Relaxed crystal structures

Mg2Pd4InSn (R-3m), relaxed in r2SCAN:
{"group": "R-3m", "cell": {"a": 4.552, "c": 22.274}, "sites": [["In", "3a", 0, 0, 0], ["Sn", "3b", 0, 0, 0.5], ["Mg", "6c", 0, 0, 0.2508], ["Pd", "6c", 0, 0, 0.1258], ["Pd", "6c", 0, 0, 0.3756]]}

LiMg3Pd8Sn4 (Pm-3m), relaxed in r2SCAN:
{"group": "Pm-3m", "cell": {"a": 6.408}, "sites": [["Li", "1a", 0, 0, 0], ["Mg", "3c", 0, 0.5, 0.5], ["Sn", "1b", 0.5, 0.5, 0.5], ["Sn", "3d", 0.5, 0, 0], ["Pd", "8g", 0.2501, 0.2501, 0.2501]]}
